Relaxed structures from a DFT study of CNH adsorbed on W(110)

They can include metastable forms and reference structures, such as a clean host or a free molecule. Learned potentials proposed many of the starting structures, and made any amorphous part.

A slab (CHNW64), relaxed in rev-vdW-DF2 with the first 32 atoms held:
67
Lattice="10.9878 0 0 -3.6626 10.3594 0 0 0 22.5" pbc="T T F"
W 0 0 6
W 2.747 0 6
W 5.494 0 6
W 8.241 0 6
W -0.916 2.59 6
W 1.831 2.59 6
W 4.578 2.59 6
W 7.325 2.59 6
W -1.831 5.18 6
W 0.916 5.18 6
W 3.663 5.18 6
W 6.41 5.18 6
W -2.747 7.769 6
W 0 7.769 6
W 2.747 7.769 6
W 5.494 7.769 6
W 0.916 1.295 8.243
W 3.663 1.295 8.243
W 6.41 1.295 8.243
W 9.156 1.295 8.243
W 0 3.885 8.243
W 2.747 3.885 8.243
W 5.494 3.885 8.243
W 8.241 3.885 8.243
W -0.916 6.475 8.243
W 1.831 6.475 8.243
W 4.578 6.475 8.243
W 7.325 6.475 8.243
W -1.831 9.064 8.243
W 0.916 9.064 8.243
W 3.663 9.064 8.243
W 6.41 9.064 8.243
W 5.49 0.005 10.491
W 8.24 0.001 10.497
W 1.825 2.59 10.5
W 4.572 2.594 10.491
W 7.319 2.592 10.491
W 10.058 2.576 10.469
W -1.823 5.176 10.502
W 0.917 5.178 10.492
W 3.66 5.185 10.5
W 6.411 5.179 10.483
W -2.741 7.766 10.485
W 0.006 7.763 10.502
W 2.756 7.787 10.469
W 5.497 7.767 10.49
W -3.66 10.357 10.49
W -0.914 10.358 10.483
W 0.917 1.272 12.643
W 4.6 6.48 12.643
W 3.659 1.29 12.667
W 6.415 1.291 12.662
W 9.154 1.297 12.651
W -0.023 3.842 12.671
W 5.498 3.889 12.667
W 8.205 3.872 12.653
W -0.943 6.494 12.7
W 1.864 6.51 12.671
W 7.343 6.464 12.66
W -1.815 9.051 12.66
W 0.916 9.102 12.653
W 3.66 9.066 12.651
W 6.412 9.062 12.653
W 2.8 3.847 12.753
C 1.481 4.78 13.955
N 0.361 5.571 14.211
H 0.128 5.736 15.201

A slab (CHNW64), relaxed in rev-vdW-DF2 with the first 32 atoms held:
67
Lattice="10.9878 0 0 -3.6626 10.3594 0 0 0 22.5" pbc="T T F"
W 0 0 6
W 2.747 0 6
W 5.494 0 6
W 8.241 0 6
W -0.916 2.59 6
W 1.831 2.59 6
W 4.578 2.59 6
W 7.325 2.59 6
W -1.831 5.18 6
W 0.916 5.18 6
W 3.663 5.18 6
W 6.41 5.18 6
W -2.747 7.769 6
W 0 7.769 6
W 2.747 7.769 6
W 5.494 7.769 6
W 0.916 1.295 8.243
W 3.663 1.295 8.243
W 6.41 1.295 8.243
W 9.156 1.295 8.243
W 0 3.885 8.243
W 2.747 3.885 8.243
W 5.494 3.885 8.243
W 8.241 3.885 8.243
W -0.916 6.475 8.243
W 1.831 6.475 8.243
W 4.578 6.475 8.243
W 7.325 6.475 8.243
W -1.831 9.064 8.243
W 0.916 9.064 8.243
W 3.663 9.064 8.243
W 6.41 9.064 8.243
W 4.567 10.331 10.447
W 2.741 0.007 10.491
W 5.486 0.003 10.493
W 10.979 0.003 10.493
W -0.917 2.596 10.489
W 1.825 2.596 10.495
W 4.579 2.594 10.487
W 7.331 2.575 10.495
W -1.828 5.174 10.509
W 0.929 5.183 10.48
W 3.667 5.178 10.49
W 6.421 5.172 10.495
W -0.004 7.773 10.495
W 2.744 7.767 10.494
W 5.497 7.762 10.486
W 8.236 7.773 10.481
W 6.392 1.295 12.643
W -0.917 6.524 12.637
W 3.667 9.07 12.637
W 0.944 1.285 12.673
W 3.651 1.304 12.662
W 9.146 1.278 12.694
W 0.04 3.897 12.719
W 2.732 3.893 12.661
W 5.523 3.891 12.658
W 8.212 3.965 12.74
W 1.841 6.479 12.656
W 4.58 6.475 12.656
W 7.32 6.519 12.667
W -1.838 9.086 12.662
W 0.921 9.07 12.659
W 6.42 9.059 12.658
C 9.6 2.631 14.05
N -1.312 3.923 14.427
H -1.326 4.253 15.394
